Relaxed structures from a DFT study of Al(CH3CH(CH2)CH3)2(Me-amd) adsorbed on Al-terminated θ-CuAl2(001)

They can include metastable forms and reference structures, such as a clean host or a free molecule. Learned potentials proposed many of the starting structures, and made any amorphous part.

A slab (Al81C12Cu30H27N2), relaxed in rev-vdW-DF2 with the first 60 atoms held:
152
Lattice="13.5152 0 0 0 13.5152 0 0 0 27.5" pbc="T T F"
Al 2.275 0.068 6
Al 5.474 0.428 6
Al 13.447 2.275 6
Al 3.131 2.635 6
Al 7.681 2.771 6
Al 10.88 3.131 6
Al 5.338 4.978 6
Al 8.537 5.338 6
Al 13.087 5.474 6
Al 2.771 5.834 6
Al 10.744 7.681 6
Al 0.428 8.041 6
Al 4.978 8.177 6
Al 8.177 8.537 6
Al 2.635 10.384 6
Al 5.834 10.744 6
Al 10.384 10.88 6
Al 0.068 11.24 6
Al 8.041 13.087 6
Al 11.24 13.447 6
Cu 0 0 7.218
Cu 9.461 1.352 7.218
Cu 5.406 2.703 7.218
Cu 1.352 4.055 7.218
Cu 10.812 5.406 7.218
Cu 6.758 6.758 7.218
Cu 2.703 8.109 7.218
Cu 12.164 9.461 7.218
Cu 8.109 10.812 7.218
Cu 4.055 12.164 7.218
Al 3.987 0.924 8.435
Al 7.186 1.284 8.435
Al 11.736 1.419 8.435
Al 1.419 1.779 8.435
Al 9.393 3.627 8.435
Al 12.591 3.987 8.435
Al 3.627 4.122 8.435
Al 6.826 4.482 8.435
Al 1.284 6.33 8.435
Al 4.482 6.69 8.435
Al 9.033 6.826 8.435
Al 12.232 7.186 8.435
Al 6.69 9.033 8.435
Al 9.889 9.393 8.435
Al 0.924 9.529 8.435
Al 4.122 9.889 8.435
Al 12.096 11.736 8.435
Al 1.779 12.096 8.435
Al 6.33 12.232 8.435
Al 9.529 12.591 8.435
Cu 0 0 9.653
Cu 9.461 1.352 9.653
Cu 5.406 2.703 9.653
Cu 1.352 4.055 9.653
Cu 10.812 5.406 9.653
Cu 6.758 6.758 9.653
Cu 2.703 8.109 9.653
Cu 12.164 9.461 9.653
Cu 8.109 10.812 9.653
Cu 4.055 12.164 9.653
Al 2.29 0.091 10.801
Al 5.505 0.399 10.785
Al 13.426 2.282 10.812
Al 3.125 2.621 10.784
Al 7.684 2.77 10.843
Al 10.887 3.125 10.816
Al 5.325 4.974 10.795
Al 8.522 5.319 10.803
Al 13.087 5.487 10.813
Al 2.785 5.822 10.802
Al 10.713 7.687 10.809
Al 0.417 8.013 10.794
Al 4.983 8.25 10.821
Al 8.178 8.538 10.816
Al 2.628 10.388 10.777
Al 10.38 10.903 10.811
Al 0.082 11.23 10.813
Al 8.014 13.081 10.783
Al 11.229 13.434 10.809
Al 5.83 10.773 10.899
Cu 13.508 0.008 12.129
Cu 9.438 1.361 12.126
Cu 5.443 2.686 12.115
Cu 1.343 4.056 12.115
Cu 10.809 5.41 12.123
Cu 6.736 6.784 12.122
Cu 2.723 8.114 12.124
Cu 12.143 9.47 12.124
Cu 8.085 10.823 12.116
Cu 4.079 12.148 12.158
Al 3.967 0.951 13.026
Al 7.118 1.036 13.033
Al 4.439 6.529 12.994
Al 6.541 9.081 13.015
Al 1.728 12.064 13.043
Al 11.722 1.454 13.092
Al 1.487 1.772 13.057
Al 9.329 3.658 13.085
Al 12.569 3.932 13.078
Al 3.618 4.052 13.117
Al 6.846 4.494 13.096
Al 1.24 6.337 13.073
Al 9.024 6.849 13.087
Al 12.271 7.18 13.082
Al 9.846 9.336 13.064
Al 0.888 9.535 13.063
Al 12.011 11.767 13.085
Al 9.528 12.599 13.07
Al 3.648 10.043 13.356
Al 6.276 12.071 13.425
C 5.873 9.666 14.936
N 4.348 9.748 15.156
N 6.24 11.131 15.199
H 3.338 13.344 15.17
H 3.871 7.646 15.251
H 8.374 10.903 15.346
H 5.19 1.601 15.634
H 6.216 7.661 15.68
H 7.644 8.688 15.714
C 3.72 8.585 15.818
C 6.557 8.686 15.889
H 2.635 8.757 15.87
C 7.528 11.349 15.898
H 7.71 12.433 15.963
H 2.685 2.157 16.124
C 3.46 12.965 16.205
Al 4.61 11.349 16.315
H 2.438 12.649 16.501
H 6.041 0.443 16.681
C 5.244 1.206 16.665
H 4.098 8.438 16.839
H 7.52 10.941 16.92
H 6.382 8.901 16.955
C 3.894 0.631 17.101
C 2.833 1.738 17.134
H 5.562 2.034 17.317
H 1.862 1.347 17.477
H 2.17 10.361 17.74
H 3.127 2.563 17.803
H 4.017 0.26 18.135
C 4.903 10.864 18.233
H 5.279 9.832 18.376
H 5.725 11.51 18.605
H 2.79 9.095 18.83
C 2.51 10.16 18.77
H 3.343 12.101 19.084
C 3.688 11.054 19.167
H 1.648 10.315 19.436
C 4.061 10.813 20.634
H 4.401 9.774 20.777
H 4.88 11.477 20.948
H 3.205 10.984 21.306

A slab (Al81C12Cu30H27N2), relaxed in rev-vdW-DF2 with the first 60 atoms held:
152
Lattice="13.5152 0 0 0 13.5152 0 0 0 27.5" pbc="T T F"
Al 2.275 0.068 6
Al 5.474 0.428 6
Al 13.447 2.275 6
Al 3.131 2.635 6
Al 7.681 2.771 6
Al 10.88 3.131 6
Al 5.338 4.978 6
Al 8.537 5.338 6
Al 13.087 5.474 6
Al 2.771 5.834 6
Al 10.744 7.681 6
Al 0.428 8.041 6
Al 4.978 8.177 6
Al 8.177 8.537 6
Al 2.635 10.384 6
Al 5.834 10.744 6
Al 10.384 10.88 6
Al 0.068 11.24 6
Al 8.041 13.087 6
Al 11.24 13.447 6
Cu 0 0 7.218
Cu 9.461 1.352 7.218
Cu 5.406 2.703 7.218
Cu 1.352 4.055 7.218
Cu 10.812 5.406 7.218
Cu 6.758 6.758 7.218
Cu 2.703 8.109 7.218
Cu 12.164 9.461 7.218
Cu 8.109 10.812 7.218
Cu 4.055 12.164 7.218
Al 3.987 0.924 8.435
Al 7.186 1.284 8.435
Al 11.736 1.419 8.435
Al 1.419 1.779 8.435
Al 9.393 3.627 8.435
Al 12.591 3.987 8.435
Al 3.627 4.122 8.435
Al 6.826 4.482 8.435
Al 1.284 6.33 8.435
Al 4.482 6.69 8.435
Al 9.033 6.826 8.435
Al 12.232 7.186 8.435
Al 6.69 9.033 8.435
Al 9.889 9.393 8.435
Al 0.924 9.529 8.435
Al 4.122 9.889 8.435
Al 12.096 11.736 8.435
Al 1.779 12.096 8.435
Al 6.33 12.232 8.435
Al 9.529 12.591 8.435
Cu 0 0 9.653
Cu 9.461 1.352 9.653
Cu 5.406 2.703 9.653
Cu 1.352 4.055 9.653
Cu 10.812 5.406 9.653
Cu 6.758 6.758 9.653
Cu 2.703 8.109 9.653
Cu 12.164 9.461 9.653
Cu 8.109 10.812 9.653
Cu 4.055 12.164 9.653
Al 2.289 0.077 10.814
Al 5.48 0.419 10.79
Al 13.426 2.286 10.821
Al 3.13 2.618 10.815
Al 7.688 2.799 10.812
Al 10.891 3.135 10.812
Al 5.325 4.994 10.804
Al 8.532 5.34 10.819
Al 13.097 5.49 10.796
Al 2.79 5.83 10.798
Al 10.684 7.718 10.811
Al 0.433 8.026 10.803
Al 5.005 8.209 10.79
Al 2.648 10.379 10.848
Al 5.842 10.723 10.793
Al 10.391 10.884 10.775
Al 0.106 11.224 10.787
Al 8.003 13.088 10.806
Al 11.243 13.427 10.801
Al 8.159 8.563 10.892
Cu 0.006 0.021 12.123
Cu 9.442 1.365 12.129
Cu 5.401 2.717 12.119
Cu 1.351 4.043 12.123
Cu 10.8 5.438 12.122
Cu 6.766 6.792 12.114
Cu 2.727 8.131 12.123
Cu 12.14 9.44 12.121
Cu 4.039 12.134 12.121
Cu 8.118 10.794 12.158
Al 7.129 1.204 13.049
Al 9.093 6.997 13.003
Al 12.372 7.134 13
Al 9.634 12.617 13.007
Al 4.005 0.901 13.104
Al 11.741 1.492 13.086
Al 1.52 1.752 13.067
Al 9.353 3.662 13.088
Al 12.575 3.978 13.091
Al 3.642 4.188 13.078
Al 6.869 4.489 13.066
Al 1.333 6.321 13.113
Al 4.485 6.667 13.052
Al 0.929 9.555 13.084
Al 4.362 9.822 13.052
Al 12.145 11.748 13.07
Al 1.749 12.042 13.085
Al 6.298 12.236 13.076
Al 6.85 8.992 13.414
Al 10.057 9.875 13.376
C 9.024 7.87 14.931
H 8.208 12.106 15.081
N 7.618 8.437 15.178
N 9.853 9.144 15.181
H 6.551 6.575 15.273
H 11.85 8.327 15.311
H 10.431 6.392 15.648
H 8.754 5.858 15.699
H 8.501 1.025 15.807
C 6.675 7.511 15.845
C 9.406 6.728 15.871
H 5.69 8.001 15.908
C 11.15 8.974 15.874
H 11.626 9.964 15.96
C 7.905 11.786 16.101
H 6.8 11.893 16.106
H 10.467 12.87 16.134
Al 8.389 9.868 16.324
H 7.004 0.815 16.747
C 8.099 0.715 16.789
H 9.355 6.99 16.94
H 6.995 7.26 16.867
H 11.03 8.558 16.884
C 10.044 12.678 17.136
C 8.516 12.788 17.102
H 8.483 1.421 17.543
H 10.375 11.675 17.454
H 5.842 9.95 17.753
H 10.487 13.408 17.831
H 8.138 12.547 18.112
C 8.531 9.275 18.229
H 8.49 8.172 18.319
H 9.54 9.543 18.602
H 5.878 8.462 18.734
C 6.054 9.55 18.76
C 7.487 9.856 19.206
H 7.601 10.955 19.223
H 5.317 9.989 19.449
C 7.714 9.351 20.635
H 7.6 8.255 20.677
H 8.729 9.594 20.985
H 6.994 9.792 21.343

A slab (Al81C12Cu30H27N2), relaxed in rev-vdW-DF2 with the first 60 atoms held:
152
Lattice="13.5152 0 0 0 13.5152 0 0 0 27.5" pbc="T T F"
Al 2.275 0.068 6
Al 5.474 0.428 6
Al 13.447 2.275 6
Al 3.131 2.635 6
Al 7.681 2.771 6
Al 10.88 3.131 6
Al 5.338 4.978 6
Al 8.537 5.338 6
Al 13.087 5.474 6
Al 2.771 5.834 6
Al 10.744 7.681 6
Al 0.428 8.041 6
Al 4.978 8.177 6
Al 8.177 8.537 6
Al 2.635 10.384 6
Al 5.834 10.744 6
Al 10.384 10.88 6
Al 0.068 11.24 6
Al 8.041 13.087 6
Al 11.24 13.447 6
Cu 0 0 7.218
Cu 9.461 1.352 7.218
Cu 5.406 2.703 7.218
Cu 1.352 4.055 7.218
Cu 10.812 5.406 7.218
Cu 6.758 6.758 7.218
Cu 2.703 8.109 7.218
Cu 12.164 9.461 7.218
Cu 8.109 10.812 7.218
Cu 4.055 12.164 7.218
Al 3.987 0.924 8.435
Al 7.186 1.284 8.435
Al 11.736 1.419 8.435
Al 1.419 1.779 8.435
Al 9.393 3.627 8.435
Al 12.591 3.987 8.435
Al 3.627 4.122 8.435
Al 6.826 4.482 8.435
Al 1.284 6.33 8.435
Al 4.482 6.69 8.435
Al 9.033 6.826 8.435
Al 12.232 7.186 8.435
Al 6.69 9.033 8.435
Al 9.889 9.393 8.435
Al 0.924 9.529 8.435
Al 4.122 9.889 8.435
Al 12.096 11.736 8.435
Al 1.779 12.096 8.435
Al 6.33 12.232 8.435
Al 9.529 12.591 8.435
Cu 0 0 9.653
Cu 9.461 1.352 9.653
Cu 5.406 2.703 9.653
Cu 1.352 4.055 9.653
Cu 10.812 5.406 9.653
Cu 6.758 6.758 9.653
Cu 2.703 8.109 9.653
Cu 12.164 9.461 9.653
Cu 8.109 10.812 9.653
Cu 4.055 12.164 9.653
Al 2.29 0.079 10.814
Al 5.481 0.419 10.791
Al 13.425 2.287 10.821
Al 3.13 2.619 10.815
Al 7.687 2.8 10.813
Al 10.89 3.136 10.813
Al 5.325 4.995 10.805
Al 8.532 5.343 10.821
Al 13.097 5.49 10.797
Al 2.79 5.83 10.799
Al 10.684 7.718 10.814
Al 0.434 8.026 10.803
Al 5.006 8.21 10.791
Al 2.649 10.38 10.847
Al 5.843 10.725 10.793
Al 10.394 10.886 10.772
Al 0.108 11.224 10.786
Al 8.003 13.089 10.807
Al 11.244 13.428 10.799
Al 8.16 8.564 10.894
Cu 0.007 0.023 12.123
Cu 9.441 1.367 12.13
Cu 5.403 2.718 12.119
Cu 1.35 4.045 12.122
Cu 10.799 5.44 12.124
Cu 6.766 6.798 12.116
Cu 2.729 8.132 12.123
Cu 12.145 9.441 12.119
Cu 4.039 12.137 12.12
Cu 8.125 10.798 12.155
Al 9.089 6.995 13.012
Al 12.373 7.136 13.001
Al 9.64 12.618 13.002
Al 4.005 0.903 13.103
Al 7.128 1.201 13.051
Al 11.741 1.492 13.086
Al 1.52 1.754 13.067
Al 9.351 3.664 13.089
Al 12.574 3.978 13.091
Al 3.642 4.187 13.078
Al 6.867 4.494 13.069
Al 1.333 6.322 13.113
Al 4.484 6.664 13.051
Al 0.932 9.556 13.084
Al 4.361 9.826 13.051
Al 12.149 11.748 13.068
Al 1.75 12.044 13.085
Al 6.298 12.231 13.08
Al 6.854 9.008 13.409
Al 10.064 9.872 13.371
C 9.017 7.882 14.937
H 8.303 12.148 15.07
N 7.619 8.469 15.178
N 9.863 9.146 15.179
H 6.533 6.619 15.285
H 11.842 8.29 15.314
H 8.72 5.882 15.728
H 10.403 6.394 15.676
H 8.754 1.037 15.773
C 6.664 7.559 15.85
C 9.382 6.745 15.892
H 5.684 8.058 15.902
C 11.159 8.962 15.868
H 11.657 9.942 15.934
C 8.01 11.84 16.097
H 6.913 12.006 16.127
H 10.634 12.775 16.091
Al 8.411 9.901 16.315
H 7.263 0.919 16.74
C 8.352 0.757 16.763
H 6.976 7.314 16.875
H 11.035 8.566 16.887
H 9.33 7.022 16.957
C 10.212 12.619 17.101
C 8.693 12.812 17.082
H 10.492 11.604 17.429
H 8.786 1.447 17.506
H 5.844 10.037 17.668
H 10.703 13.332 17.781
H 8.316 12.6 18.099
C 8.506 9.326 18.228
H 8.437 8.227 18.34
H 9.511 9.581 18.619
H 5.825 8.58 18.694
C 6.024 9.664 18.691
H 7.584 11.052 19.149
C 7.452 9.956 19.163
H 5.279 10.139 19.348
C 7.634 9.494 20.613
H 7.5 8.402 20.687
H 8.644 9.731 20.98
H 6.905 9.969 21.288

A slab (Al81C12Cu30H27N2), relaxed in rev-vdW-DF2 with the first 60 atoms held:
152
Lattice="13.5152 0 0 0 13.5152 0 0 0 27.5" pbc="T T F"
Al 2.275 0.068 6
Al 5.474 0.428 6
Al 13.447 2.275 6
Al 3.131 2.635 6
Al 7.681 2.771 6
Al 10.88 3.131 6
Al 5.338 4.978 6
Al 8.537 5.338 6
Al 13.087 5.474 6
Al 2.771 5.834 6
Al 10.744 7.681 6
Al 0.428 8.041 6
Al 4.978 8.177 6
Al 8.177 8.537 6
Al 2.635 10.384 6
Al 5.834 10.744 6
Al 10.384 10.88 6
Al 0.068 11.24 6
Al 8.041 13.087 6
Al 11.24 13.447 6
Cu 0 0 7.218
Cu 9.461 1.352 7.218
Cu 5.406 2.703 7.218
Cu 1.352 4.055 7.218
Cu 10.812 5.406 7.218
Cu 6.758 6.758 7.218
Cu 2.703 8.109 7.218
Cu 12.164 9.461 7.218
Cu 8.109 10.812 7.218
Cu 4.055 12.164 7.218
Al 3.987 0.924 8.435
Al 7.186 1.284 8.435
Al 11.736 1.419 8.435
Al 1.419 1.779 8.435
Al 9.393 3.627 8.435
Al 12.591 3.987 8.435
Al 3.627 4.122 8.435
Al 6.826 4.482 8.435
Al 1.284 6.33 8.435
Al 4.482 6.69 8.435
Al 9.033 6.826 8.435
Al 12.232 7.186 8.435
Al 6.69 9.033 8.435
Al 9.889 9.393 8.435
Al 0.924 9.529 8.435
Al 4.122 9.889 8.435
Al 12.096 11.736 8.435
Al 1.779 12.096 8.435
Al 6.33 12.232 8.435
Al 9.529 12.591 8.435
Cu 0 0 9.653
Cu 9.461 1.352 9.653
Cu 5.406 2.703 9.653
Cu 1.352 4.055 9.653
Cu 10.812 5.406 9.653
Cu 6.758 6.758 9.653
Cu 2.703 8.109 9.653
Cu 12.164 9.461 9.653
Cu 8.109 10.812 9.653
Cu 4.055 12.164 9.653
Al 2.291 0.09 10.802
Al 5.504 0.399 10.784
Al 13.426 2.282 10.813
Al 3.126 2.619 10.783
Al 7.684 2.771 10.843
Al 10.886 3.125 10.816
Al 5.325 4.973 10.795
Al 8.522 5.32 10.803
Al 13.086 5.485 10.813
Al 2.785 5.821 10.801
Al 10.712 7.688 10.809
Al 0.416 8.012 10.793
Al 4.982 8.25 10.822
Al 8.177 8.539 10.816
Al 2.627 10.386 10.776
Al 10.379 10.904 10.811
Al 0.081 11.229 10.812
Al 8.013 13.082 10.784
Al 11.229 13.435 10.809
Al 5.829 10.774 10.898
Cu 13.509 0.008 12.13
Cu 9.437 1.361 12.126
Cu 5.443 2.687 12.114
Cu 1.342 4.053 12.116
Cu 10.808 5.41 12.123
Cu 6.735 6.786 12.123
Cu 2.721 8.11 12.122
Cu 12.14 9.469 12.124
Cu 8.083 10.828 12.117
Cu 4.074 12.142 12.157
Al 3.977 0.946 13.03
Al 7.116 1.04 13.035
Al 4.438 6.527 12.992
Al 6.542 9.085 13.015
Al 1.723 12.055 13.04
Al 11.721 1.453 13.092
Al 1.496 1.768 13.054
Al 9.329 3.658 13.085
Al 12.568 3.932 13.078
Al 3.617 4.05 13.117
Al 6.846 4.495 13.095
Al 1.239 6.334 13.073
Al 9.025 6.852 13.087
Al 12.271 7.18 13.082
Al 9.844 9.34 13.065
Al 0.885 9.528 13.065
Al 12.013 11.766 13.085
Al 9.531 12.6 13.07
Al 3.644 10.034 13.357
Al 6.264 12.076 13.424
C 5.874 9.67 14.935
H 3.902 7.623 15.247
N 4.349 9.731 15.156
N 6.221 11.14 15.199
H 3.219 13.266 15.166
H 8.359 10.953 15.354
H 4.993 1.61 15.638
H 6.248 7.668 15.673
H 7.66 8.719 15.712
C 3.737 8.559 15.815
H 2.649 8.715 15.867
C 6.573 8.698 15.885
C 7.502 11.378 15.906
H 7.661 12.465 15.981
H 2.46 2.048 16.112
C 3.361 12.894 16.201
Al 4.584 11.334 16.314
H 2.358 12.523 16.5
H 5.89 0.49 16.688
C 5.059 1.216 16.669
H 4.117 8.415 16.836
H 7.497 10.961 16.924
H 6.393 8.906 16.952
C 3.733 0.581 17.097
C 2.621 1.636 17.123
H 5.335 2.057 17.323
H 1.668 1.199 17.46
H 2.871 2.474 17.794
H 2.208 10.216 17.816
H 3.867 0.216 18.133
C 4.921 10.876 18.231
H 5.354 9.867 18.375
H 5.717 11.567 18.581
C 2.587 10.046 18.838
H 2.93 9 18.9
H 3.314 12.036 19.105
C 3.72 11.012 19.193
H 1.736 10.157 19.527
C 4.144 10.813 20.652
H 4.548 9.797 20.799
H 4.93 11.528 20.937
H 3.297 10.943 21.345
